Relaxed crystal structures

Li2NiAl3 (P-3m1), relaxed in r2SCAN:
{"group": "P-3m1", "cell": {"a": 4.189, "c": 5.131}, "sites": [["Ni", "1a", 0, 0, 0], ["Al", "1b", 0, 0, 0.5], ["Al", "2d", "1/3", "2/3", 0.158], ["Li", "2d", "1/3", "2/3", 0.6754]]}

Li2NiAl (F-43m), relaxed in PBEsol:
{"group": "F-43m", "cell": {"a": 5.856}, "sites": [["Ni", "4a", 0, 0, 0], ["Li", "4b", 0.5, 0.5, 0.5], ["Al", "4c", 0.25, 0.25, 0.25], ["Li", "4d", 0.75, 0.75, 0.75]]}

MgNiAl2 (Fm-3m), relaxed in r2SCAN:
{"group": "Fm-3m", "cell": {"a": 6.109}, "sites": [["Ni", "4a", 0, 0, 0], ["Mg", "4b", 0.5, 0.5, 0.5], ["Al", "8c", 0.25, 0.25, 0.25]]}
